Relaxed structures from a DFT study of these cases:
- a layer of atomic O on the Al-terminated Al3Ti(110) surface; 5.7 O atoms/nm²
- subsurface interstitial O under the Al-terminated Al3Ti(110) surface
- inward diffusion of O at the Al-terminated Al3Ti(110) surface
- outward diffusion of O at the Al-terminated Al3Ti(110) surface
- the transition state for diffusion of O into the Al-terminated Al3Ti(110) surface

They can include metastable forms, forms that only their symmetry keeps from distorting, and reference structures, such as a clean host or a free molecule. Many lattices were held, and may come from another functional. Learned potentials proposed many of the starting structures, and made any amorphous part.

A slab (42 Al, 4 O and 12 Ti atoms), relaxed in rev-vdW-DF2 with the first 18 atoms held:
58
Lattice="9.1961 0 0 -4.0263 7.6053 0 0 0 24.3" pbc="T T F"
Al 4.598 0 5.5
Al 6.992 1.268 5.5
Al 0.191 2.535 5.5
Al 2.585 3.803 5.5
Al 4.979 5.07 5.5
Al -1.823 6.338 5.5
Ti 0 0 6.854
Al 2.394 1.268 6.854
Ti 4.789 2.535 6.854
Al -2.013 3.803 6.854
Ti 0.381 5.07 6.854
Al 2.776 6.338 6.854
Al 4.598 0 8.209
Al 6.992 1.268 8.209
Al 0.191 2.535 8.209
Al 2.585 3.803 8.209
Al 4.979 5.07 8.209
Al -1.823 6.338 8.209
Ti 2.394 1.268 9.646
Al 4.79 2.534 9.56
Ti -2.012 3.804 9.633
Al 0.382 5.069 9.565
Ti 2.774 6.337 9.633
Al -4.025 7.604 9.56
Al 4.597 0.003 10.936
Al 6.99 1.268 10.93
Al 0.193 2.535 10.934
Al 2.584 3.801 10.934
Al 4.981 5.073 10.93
Al -1.825 6.341 10.937
Ti 4.795 2.537 12.238
Ti 5.165 7.601 12.238
Al -2.011 3.802 12.324
Ti 0.375 5.081 12.251
Al 2.774 6.336 12.325
Al 2.396 1.265 12.359
Al 6.99 1.271 13.639
Al 0.193 2.538 13.642
Al 2.581 3.802 13.643
Al 4.978 5.074 13.639
Al 4.598 0.017 13.669
Al -1.838 6.347 13.669
Al 9.183 0.016 15.037
Al 4.781 2.554 15.037
Al 0.37 5.091 15.016
Ti -2.026 3.836 15.089
Ti 2.754 6.367 15.089
Ti 2.362 1.328 15.196
Al 4.62 0.02 16.325
Al 7.064 1.361 16.305
Al 0.075 2.564 16.308
Al 2.625 3.915 16.309
Al 4.861 5.063 16.305
Al -1.852 6.33 16.325
O 1.742 2.5 16.904
O 6.502 4.928 16.953
O 2.227 7.533 16.954
O -0.94 7.565 17.135

A slab (42 Al, 4 O and 12 Ti atoms), relaxed in rev-vdW-DF2 with the first 18 atoms held:
58
Lattice="9.1961 0 0 -4.0263 7.6053 0 0 0 24.3" pbc="T T F"
Al 4.598 0 5.5
Al 6.992 1.268 5.5
Al 0.191 2.535 5.5
Al 2.585 3.803 5.5
Al 4.979 5.07 5.5
Al -1.823 6.338 5.5
Ti 0 0 6.854
Al 2.394 1.268 6.854
Ti 4.789 2.535 6.854
Al -2.013 3.803 6.854
Ti 0.381 5.07 6.854
Al 2.776 6.338 6.854
Al 4.598 0 8.209
Al 6.992 1.268 8.209
Al 0.191 2.535 8.209
Al 2.585 3.803 8.209
Al 4.979 5.07 8.209
Al -1.823 6.338 8.209
Ti 2.397 1.269 9.644
Al 4.79 2.534 9.563
Ti -2.013 3.802 9.625
Al 0.381 5.068 9.563
Ti 2.773 6.336 9.644
Al -4.025 7.603 9.557
Al 6.994 1.263 10.932
Al 0.192 2.531 10.931
Al 2.585 3.801 10.936
Al 4.977 5.072 10.932
Al -1.824 6.34 10.932
Al 0.572 7.604 10.936
Ti 4.795 2.538 12.248
Ti 0.373 5.065 12.247
Ti -4.026 7.604 12.228
Al 7.183 3.8 12.306
Al 2.396 1.267 12.355
Al 2.773 6.335 12.355
Al 6.997 1.256 13.645
Al 0.195 2.523 13.645
Al 4.972 5.079 13.644
Al -1.83 6.347 13.645
Al 2.583 3.801 13.663
Al 0.57 7.604 13.662
Al 4.79 2.535 15.005
Ti 7.182 3.801 15.011
Al 0.378 5.067 15.005
Al 5.168 7.603 15.035
Ti 2.392 1.263 15.193
Ti 2.776 6.336 15.197
Al 4.596 0.001 16.297
Al 7.044 1.386 16.305
Al 0.061 2.555 16.305
Al 2.588 3.796 16.299
Al 5.106 5.049 16.304
Al -1.874 6.215 16.306
O 6.19 0.015 17.002
O 1.673 2.492 17.005
O 3.491 5.112 17
O -1.024 7.589 17.001

A slab (42 Al, 4 O and 12 Ti atoms), relaxed in rev-vdW-DF2 with the first 18 atoms held:
58
Lattice="9.1961 0 0 -4.0263 7.6053 0 0 0 24.3" pbc="T T F"
Al 4.598 0 5.5
Al 6.992 1.268 5.5
Al 0.191 2.535 5.5
Al 2.585 3.803 5.5
Al 4.979 5.07 5.5
Al -1.823 6.338 5.5
Ti 0 0 6.854
Al 2.394 1.268 6.854
Ti 4.789 2.535 6.854
Al -2.013 3.803 6.854
Ti 0.381 5.07 6.854
Al 2.776 6.338 6.854
Al 4.598 0 8.209
Al 6.992 1.268 8.209
Al 0.191 2.535 8.209
Al 2.585 3.803 8.209
Al 4.979 5.07 8.209
Al -1.823 6.338 8.209
Ti 2.396 1.266 9.646
Al 4.79 2.53 9.571
Ti -2.013 3.803 9.625
Al 0.38 5.073 9.558
Ti 2.777 6.334 9.63
Al -4.021 7.601 9.564
Al 6.988 1.265 10.933
Al 0.194 2.535 10.923
Al 2.588 3.799 10.947
Al 4.977 5.077 10.923
Al 0.576 7.599 10.933
Al -1.827 6.345 10.957
Ti 0.368 5.075 12.236
Ti 0.003 0.007 12.255
Ti 4.786 2.531 12.274
Al 7.174 3.807 12.296
Al 2.781 6.328 12.321
Al 2.407 1.258 12.359
Al 6.988 1.255 13.636
Al 0.183 2.55 13.607
Al 4.992 5.117 13.619
Al 0.593 7.557 13.635
Al 2.588 3.816 13.66
Al -1.827 6.389 13.746
Al 4.866 2.616 15.036
Ti -2.009 3.803 14.982
Al 0.349 5.143 14.996
Al 0.034 0.003 15.119
Ti 2.359 1.424 15.144
Ti 2.744 6.413 15.109
O 4.057 1.466 16.18
Al 7.103 1.358 16.274
Al 0.058 2.649 16.272
Al 4.991 5.051 16.274
Al 2.555 4.124 16.404
Al -1.821 5.962 16.555
Al 0.533 7.437 16.691
O 1.739 2.605 16.842
O 2.261 7.554 16.946
O -0.717 6.732 17.639

A slab (42 Al, 4 O and 12 Ti atoms), relaxed in rev-vdW-DF2 with the first 18 atoms held:
58
Lattice="9.1961 0 0 -4.0263 7.6053 0 0 0 24.3" pbc="T T F"
Al 4.598 0 5.5
Al 6.992 1.268 5.5
Al 0.191 2.535 5.5
Al 2.585 3.803 5.5
Al 4.979 5.07 5.5
Al -1.823 6.338 5.5
Ti 0 0 6.854
Al 2.394 1.268 6.854
Ti 4.789 2.535 6.854
Al -2.013 3.803 6.854
Ti 0.381 5.07 6.854
Al 2.776 6.338 6.854
Al 4.598 0 8.209
Al 6.992 1.268 8.209
Al 0.191 2.535 8.209
Al 2.585 3.803 8.209
Al 4.979 5.07 8.209
Al -1.823 6.338 8.209
Al 0.002 0.003 9.577
Ti 2.397 1.269 9.641
Al 4.79 2.533 9.555
Ti -2.011 3.802 9.623
Al 0.382 5.065 9.559
Ti 2.772 6.336 9.627
Al 4.594 0.005 10.924
Al 6.996 1.263 10.943
Al 0.193 2.528 10.948
Al 2.586 3.799 10.926
Al 4.98 5.073 10.923
Al -1.826 6.347 10.937
Ti 4.801 2.545 12.23
Ti 0.374 5.071 12.239
Ti 9.187 0.006 12.302
Al -2.011 3.803 12.303
Al 2.776 6.334 12.313
Al 2.394 1.274 12.368
Al 4.59 0.012 13.618
Al 2.59 3.811 13.618
Al 4.971 5.086 13.628
Al 6.989 1.261 13.661
Al 0.189 2.537 13.665
Al -1.848 6.363 13.65
Al 4.792 2.597 15.022
Ti -2.005 3.814 14.989
Al 0.348 5.103 14.997
Ti 2.701 6.342 15.047
Ti 2.428 1.331 15.232
Al 5.124 7.597 15.301
Al 0.536 7.553 16.236
Al 2.682 3.989 16.285
Al 4.982 5.067 16.287
Al -1.924 6.169 16.338
Al 6.968 1.478 16.436
Al 0.03 2.736 16.451
O -0.508 1.051 16.787
O 1.758 2.569 16.81
O 2.155 7.567 16.872
O -1.043 7.569 16.979

A slab (42 Al, 4 O and 12 Ti atoms), relaxed in rev-vdW-DF2 with the first 18 atoms held:
58
Lattice="9.1961 0 0 -4.0263 7.6053 0 0 0 24.3" pbc="T T F"
Al 4.598 0 5.5
Al 6.992 1.268 5.5
Al 0.191 2.535 5.5
Al 2.585 3.803 5.5
Al 4.979 5.07 5.5
Al -1.823 6.338 5.5
Ti 0 0 6.854
Al 2.394 1.268 6.854
Ti 4.789 2.535 6.854
Al -2.013 3.803 6.854
Ti 0.381 5.07 6.854
Al 2.776 6.338 6.854
Al 4.598 0 8.209
Al 6.992 1.268 8.209
Al 0.191 2.535 8.209
Al 2.585 3.803 8.209
Al 4.979 5.07 8.209
Al -1.823 6.338 8.209
Al -0.001 0.003 9.566
Ti 2.393 1.267 9.648
Al 4.789 2.531 9.561
Ti -2.012 3.803 9.623
Al 0.38 5.069 9.561
Ti 2.772 6.335 9.632
Al 4.592 0.005 10.933
Al 6.992 1.274 10.938
Al 0.193 2.534 10.937
Al 2.592 3.795 10.939
Al 4.982 5.066 10.919
Al -1.826 6.342 10.933
Ti 0.38 5.075 12.247
Ti 4.807 2.519 12.258
Al -2.006 3.806 12.306
Al 2.747 6.363 12.295
Ti 5.152 7.603 12.263
Al 2.382 1.277 12.376
Al 0.192 2.536 13.648
Al 2.595 3.806 13.635
Al 4.994 5.084 13.615
Al -1.83 6.359 13.626
Al 4.579 0.032 13.699
Al 7.004 1.304 13.681
Ti 2.82 6.313 14.943
Ti -1.959 3.882 15.012
Al 9.12 0.049 15.141
Al 4.791 2.642 15.062
Al 0.398 5.078 15.05
Ti 2.336 1.338 15.238
O 0.947 6.838 15.477
Al 0.093 2.666 16.328
Al 2.669 3.967 16.311
Al 4.984 5.08 16.291
Al -1.932 6.241 16.305
Al 7.052 1.496 16.465
Al 4.529 0.491 16.722
O 1.759 2.572 16.926
O 2.883 0.033 17.011
O 5.958 0.787 17.622

A slab (42 Al, 4 O and 12 Ti atoms), relaxed in rev-vdW-DF2 with the first 18 atoms held:
58
Lattice="9.1961 0 0 -4.0263 7.6053 0 0 0 24.3" pbc="T T F"
Al 4.598 0 5.5
Al 6.992 1.268 5.5
Al 0.191 2.535 5.5
Al 2.585 3.803 5.5
Al 4.979 5.07 5.5
Al -1.823 6.338 5.5
Ti 0 0 6.854
Al 2.394 1.268 6.854
Ti 4.789 2.535 6.854
Al -2.013 3.803 6.854
Ti 0.381 5.07 6.854
Al 2.776 6.338 6.854
Al 4.598 0 8.209
Al 6.992 1.268 8.209
Al 0.191 2.535 8.209
Al 2.585 3.803 8.209
Al 4.979 5.07 8.209
Al -1.823 6.338 8.209
Al 4.815 2.535 9.56
Al 0.388 5.058 9.566
Al 5.161 7.572 9.55
Ti 2.391 1.282 9.651
Ti -1.982 3.812 9.658
Ti 2.749 6.313 9.669
Al 4.593 0.046 10.919
Al 6.981 1.271 10.944
Al 0.187 2.452 10.885
Al 2.624 3.756 10.927
Al 4.974 5.084 10.943
Al -1.854 6.372 10.921
Ti -0.003 0.01 12.248
Ti 4.818 2.559 12.272
Al -2.016 3.815 12.329
Ti 0.321 5.194 12.253
Al 2.464 1.17 12.382
Al 2.791 6.383 12.356
O 1.29 3.54 12.57
Al 6.998 1.286 13.644
Al 4.991 5.112 13.639
Al 4.62 0.042 13.72
Al 0.216 2.411 13.709
Al -1.845 6.378 13.712
Al 2.741 3.733 13.784
Ti -1.966 3.823 15.023
Al 4.856 2.548 15.143
Al 0.364 5.151 15.115
Ti 2.757 6.379 15.115
Al -4.009 7.583 15.122
Ti 2.414 1.307 15.305
Al 7.105 1.386 16.305
Al 0.125 2.609 16.318
Al 4.993 5.067 16.303
Al 4.63 0.025 16.374
Al 2.665 3.974 16.394
Al -1.898 6.188 16.391
O 1.763 2.567 16.99
O 2.248 7.584 16.987
O -1.004 7.561 17.068

A slab (42 Al, 4 O and 12 Ti atoms), relaxed in rev-vdW-DF2 with the first 18 atoms held:
58
Lattice="9.1961 0 0 -4.0263 7.6053 0 0 0 24.3" pbc="T T F"
Al 4.598 0 5.5
Al 6.992 1.268 5.5
Al 0.191 2.535 5.5
Al 2.585 3.803 5.5
Al 4.979 5.07 5.5
Al -1.823 6.338 5.5
Ti 0 0 6.854
Al 2.394 1.268 6.854
Ti 4.789 2.535 6.854
Al -2.013 3.803 6.854
Ti 0.381 5.07 6.854
Al 2.776 6.338 6.854
Al 4.598 0 8.209
Al 6.992 1.268 8.209
Al 0.191 2.535 8.209
Al 2.585 3.803 8.209
Al 4.979 5.07 8.209
Al -1.823 6.338 8.209
Al -4.003 7.592 9.55
Ti 2.412 1.295 9.597
Al 4.799 2.536 9.573
Al 0.412 5.035 9.577
Ti -2.005 3.808 9.662
Ti 2.782 6.339 9.657
Al 6.957 1.272 10.932
Al 4.948 5.036 10.926
Al -1.782 6.305 10.857
Al 0.2 2.494 10.964
Al 2.579 3.787 10.964
Al 0.56 7.602 10.953
Ti 5.016 7.567 12.234
Ti 4.782 2.519 12.282
Al 7.179 3.785 12.345
Ti 0.386 5.019 12.295
Al 2.366 1.336 12.425
Al 2.716 6.288 12.362
O -2.265 7.165 12.452
Al 4.62 0.006 13.707
Al 6.974 1.26 13.678
Al 0.196 2.5 13.718
Al 2.587 3.782 13.722
Al 4.947 5.027 13.71
Al -1.672 6.239 13.896
Ti -1.973 3.804 15.038
Al 4.811 2.563 15.134
Al 0.436 5.031 15.114
Ti 2.779 6.364 15.13
Al 0.014 0.02 15.173
Ti 2.419 1.325 15.497
Al 7.091 1.352 16.343
Al 0.072 2.606 16.417
Al 2.686 3.963 16.417
Al 4.987 5.062 16.369
Al 0.606 7.537 16.351
Al -1.929 6.169 16.465
O 1.752 2.561 17.039
O 2.227 7.552 17.016
O -0.991 7.545 17.097

A slab (42 Al, 4 O and 12 Ti atoms), relaxed in rev-vdW-DF2 with the first 18 atoms held:
58
Lattice="9.1961 0 0 -4.0263 7.6053 0 0 0 24.3" pbc="T T F"
Al 4.598 0 5.5
Al 6.992 1.268 5.5
Al 0.191 2.535 5.5
Al 2.585 3.803 5.5
Al 4.979 5.07 5.5
Al -1.823 6.338 5.5
Ti 0 0 6.854
Al 2.394 1.268 6.854
Ti 4.789 2.535 6.854
Al -2.013 3.803 6.854
Ti 0.381 5.07 6.854
Al 2.776 6.338 6.854
Al 4.598 0 8.209
Al 6.992 1.268 8.209
Al 0.191 2.535 8.209
Al 2.585 3.803 8.209
Al 4.979 5.07 8.209
Al -1.823 6.338 8.209
Al 4.801 2.547 9.549
Al 0.007 0.003 9.558
Ti 2.384 1.229 9.641
Al 0.435 4.967 9.59
Ti 2.826 6.344 9.587
Ti -1.994 3.82 9.653
Al 6.986 1.306 10.932
Al 2.615 3.656 10.95
Al 4.937 5.041 10.94
Al 4.429 0.243 10.976
Al 0.182 2.514 10.961
O 1.272 6.238 11
Al -1.917 6.333 10.958
Ti 5.075 7.555 12.241
Ti 4.771 2.5 12.29
Al 7.121 3.763 12.339
Al 2.768 6.195 12.337
Al 2.313 1.23 12.426
Ti 0.279 4.995 12.351
Al 6.92 1.202 13.644
Al 0.116 2.477 13.686
Al 2.525 3.756 13.667
Al 4.939 5.019 13.678
Al -1.895 6.328 13.683
Al 4.504 0.021 13.76
Ti 7.138 3.778 15.039
Al 4.737 2.534 15.125
Al 0.294 5.047 15.11
Ti 2.657 6.323 15.081
Al 5.071 7.573 15.092
Ti 2.31 1.267 15.298
Al 6.979 1.327 16.315
Al 4.899 5.049 16.329
Al 0 2.532 16.353
Al 2.597 3.917 16.351
Al -1.994 6.15 16.371
Al 0.498 7.551 16.372
O 1.673 2.518 16.944
O 2.133 7.519 16.998
O -1.113 7.527 17.055

A slab (42 Al, 4 O and 12 Ti atoms), relaxed in rev-vdW-DF2 with the first 18 atoms held:
58
Lattice="9.1961 0 0 -4.0263 7.6053 0 0 0 24.3" pbc="T T F"
Al 4.598 0 5.5
Al 6.992 1.268 5.5
Al 0.191 2.535 5.5
Al 2.585 3.803 5.5
Al 4.979 5.07 5.5
Al -1.823 6.338 5.5
Ti 0 0 6.854
Al 2.394 1.268 6.854
Ti 4.789 2.535 6.854
Al -2.013 3.803 6.854
Ti 0.381 5.07 6.854
Al 2.776 6.338 6.854
Al 4.598 0 8.209
Al 6.992 1.268 8.209
Al 0.191 2.535 8.209
Al 2.585 3.803 8.209
Al 4.979 5.07 8.209
Al -1.823 6.338 8.209
Al 0.005 0.037 9.551
Al 4.776 2.549 9.565
Al 0.358 5.063 9.566
Ti 2.775 6.317 9.644
Ti 2.415 1.29 9.681
Ti 7.159 3.789 9.653
Al 5.007 5.165 10.845
Al 7.012 1.229 10.921
Al -1.815 6.339 10.945
Al 0.565 7.563 10.915
Al 0.206 2.516 10.956
Al 2.564 3.843 10.954
Ti 4.833 2.415 12.24
Al 7.156 3.782 12.325
Ti 0.32 5.046 12.281
Al 2.685 6.401 12.349
Ti 5.131 7.55 12.25
Al 2.353 1.174 12.401
O 3.744 3.962 12.657
Al 0.128 2.451 13.645
Al 6.961 1.217 13.691
Al 4.915 5.136 13.665
Al -1.876 6.307 13.666
Al 0.507 7.576 13.719
Al 2.331 3.826 13.844
Ti 7.131 3.772 15.014
Al 0.267 5.089 15.114
Al 5.08 7.588 15.124
Al 4.771 2.476 15.181
Ti 2.66 6.345 15.16
Ti 2.321 1.253 15.275
Al 0.034 2.536 16.31
Al 4.904 5 16.306
Al -2.005 6.149 16.345
Al 7.002 1.334 16.353
Al 2.637 3.896 16.44
Al 0.493 7.57 16.381
O 1.681 2.499 16.967
O 2.136 7.514 17.008
O -1.119 7.504 17.058

A slab (42 Al, 4 O and 12 Ti atoms), relaxed in rev-vdW-DF2 with the first 18 atoms held:
58
Lattice="9.1961 0 0 -4.0263 7.6053 0 0 0 24.3" pbc="T T F"
Al 4.598 0 5.5
Al 6.992 1.268 5.5
Al 0.191 2.535 5.5
Al 2.585 3.803 5.5
Al 4.979 5.07 5.5
Al -1.823 6.338 5.5
Ti 0 0 6.854
Al 2.394 1.268 6.854
Ti 4.789 2.535 6.854
Al -2.013 3.803 6.854
Ti 0.381 5.07 6.854
Al 2.776 6.338 6.854
Al 4.598 0 8.209
Al 6.992 1.268 8.209
Al 0.191 2.535 8.209
Al 2.585 3.803 8.209
Al 4.979 5.07 8.209
Al -1.823 6.338 8.209
Al -0.001 0.003 9.566
Ti 2.393 1.27 9.641
Al 4.789 2.532 9.557
Ti -2.012 3.804 9.627
Al 0.38 5.073 9.571
Ti 2.775 6.337 9.625
Al 4.593 0.011 10.935
Al 6.996 1.265 10.943
Al 0.195 2.528 10.936
Al 2.581 3.795 10.941
Al 4.98 5.066 10.922
Al -1.821 6.344 10.939
Ti 4.802 2.533 12.234
Al -2 3.8 12.302
Ti 0.393 5.085 12.275
Al 2.775 6.334 12.291
Ti 5.156 7.591 12.264
Al 2.382 1.275 12.358
Al 4.577 0.056 13.635
Al 0.18 2.489 13.638
Al 4.981 5.05 13.629
Al -1.845 6.362 13.648
Al 6.995 1.23 13.704
Al 2.575 3.787 13.66
Al 4.845 2.443 14.994
Ti -2.008 3.795 14.996
Al 0.259 5.038 14.993
Ti 2.735 6.255 14.98
Al 9.091 0 15.157
Ti 2.389 1.194 15.222
O 1.228 5.995 16.233
Al 0.069 2.574 16.302
Al 4.976 5.057 16.292
Al -1.962 6.169 16.307
Al 2.909 3.676 16.355
Al 6.966 1.519 16.503
Al 4.666 0.043 16.697
O -1.088 7.567 16.944
O 1.692 2.599 16.975
O 5.888 0.791 17.644

A slab (42 Al, 4 O and 12 Ti atoms), relaxed in rev-vdW-DF2 with the first 18 atoms held:
58
Lattice="9.1961 0 0 -4.0263 7.6053 0 0 0 24.3" pbc="T T F"
Al 4.598 0 5.5
Al 6.992 1.268 5.5
Al 0.191 2.535 5.5
Al 2.585 3.803 5.5
Al 4.979 5.07 5.5
Al -1.823 6.338 5.5
Ti 0 0 6.854
Al 2.394 1.268 6.854
Ti 4.789 2.535 6.854
Al -2.013 3.803 6.854
Ti 0.381 5.07 6.854
Al 2.776 6.338 6.854
Al 4.598 0 8.209
Al 6.992 1.268 8.209
Al 0.191 2.535 8.209
Al 2.585 3.803 8.209
Al 4.979 5.07 8.209
Al -1.823 6.338 8.209
Ti 2.395 1.264 9.644
Al 4.787 2.531 9.561
Ti -2.014 3.803 9.63
Al 0.375 5.078 9.571
Ti 2.771 6.338 9.635
Al -4.024 7.602 9.554
Al 6.993 1.263 10.923
Al 0.196 2.53 10.931
Al 2.581 3.795 10.928
Al 4.977 5.065 10.921
Al -1.83 6.343 10.947
Al 4.592 0.003 10.962
Ti 4.801 2.534 12.244
Ti 5.164 7.59 12.224
Al 7.188 3.79 12.31
Ti 0.363 5.071 12.27
Al 2.766 6.325 12.319
Al 2.404 1.254 12.362
Al 7.007 1.256 13.623
Al 0.195 2.537 13.629
Al 2.607 3.794 13.614
Al 4.986 5.073 13.633
Al 4.6 0.013 13.734
Al -1.852 6.364 13.684
Al 9.171 0.031 15.014
Al 4.797 2.626 15.033
Ti 7.188 3.768 15.009
Al 0.473 4.962 15.018
Ti 2.808 6.364 15.057
Ti 2.415 1.319 15.248
Al 6.938 1.336 16.287
Al 0.051 2.428 16.295
Al 2.705 3.959 16.318
Al 5.017 5.107 16.312
Al 0.429 7.275 16.437
O -0.34 5.575 16.579
Al -2.003 6.351 16.581
O 1.664 2.682 16.929
O 2.091 7.494 16.921
O 2.865 0.307 16.963
